Relaxed surfaces of VCuS3 (Pmn21)

Miller indices refer to the conventional cell with roughly a = 3.6 Å, b = 5.3 Å, c = 10.9 Å. A slab's termination, or an adsorbate's site, needn't be the most stable one. Unless it was free, the lattice is the bulk crystal's, which may come from another functional.

A (010) slab (6 Cu, 18 S and 6 V atoms), relaxed in r2SCAN:
30
Lattice="3.6677 0 0 0 10.7308 0 0 0 28.3916" pbc="T T F"
S 0 1.672 7.274
S 0 9.018 7.387
S 0 5.37 7.475
V 0 0.06 8.583
Cu 0 3.42 8.687
Cu 1.834 8.788 8.72
V 1.834 5.426 8.815
S 1.834 0.006 9.923
S 1.834 3.657 10.018
S 1.834 7.037 10.126
S 0 1.675 12.775
S 0 9.022 12.87
S 0 5.362 12.974
V 0 0.057 14.08
Cu 0 3.419 14.193
Cu 1.834 8.784 14.199
V 1.834 5.422 14.312
S 1.834 10.727 15.418
S 1.834 3.657 15.521
S 1.834 7.04 15.616
S 0 1.672 18.265
S 0 9.022 18.374
S 0 5.371 18.468
V 0 0.06 19.577
Cu 0 3.423 19.672
Cu 1.834 8.785 19.704
V 1.834 5.425 19.809
S 1.834 0.004 20.916
S 1.834 3.652 21.005
S 1.834 7.037 21.118

A (021) slab (8 Cu, 24 S and 8 V atoms), relaxed in r2SCAN with the first 17 atoms held:
40
Lattice="3.6677 0 0 0 22.154 0 0 0 26.2467" pbc="T T F"
S 1.834 13.423 10.981
V 1.834 8.009 11.223
S 0 0.744 11.597
Cu 0 6.039 11.605
S 1.834 9.9 12.086
V 0 2.755 12.331
S 0 19.377 12.604
S 1.834 6.599 12.833
Cu 1.834 0.844 12.943
S 0 15.756 13.328
S 1.834 3.028 13.643
V 1.834 19.768 13.885
S 0 12.503 14.259
Cu 0 17.798 14.267
S 1.834 21.658 14.748
V 0 14.513 14.993
S 0 8.982 15.266
S 0 18.07 7.36
S 0 14.431 8.034
V 1.834 18.442 8.639
S 0 11.146 8.933
Cu 0 16.455 9.02
S 1.834 20.296 9.437
V 0 13.161 9.67
S 0 7.619 9.942
S 1.834 16.98 10.248
Cu 1.834 11.239 10.278
S 0 3.996 10.667
S 1.834 18.352 15.494
Cu 1.834 12.6 15.603
S 0 5.368 15.994
S 1.834 14.785 16.308
V 1.834 9.376 16.546
S 0 2.048 16.848
Cu 0 7.413 16.93
S 1.834 11.26 17.408
V 0 4.127 17.646
Cu 1.834 2.346 17.961
S 1.834 7.955 18.157
S 1.834 4.35 18.954
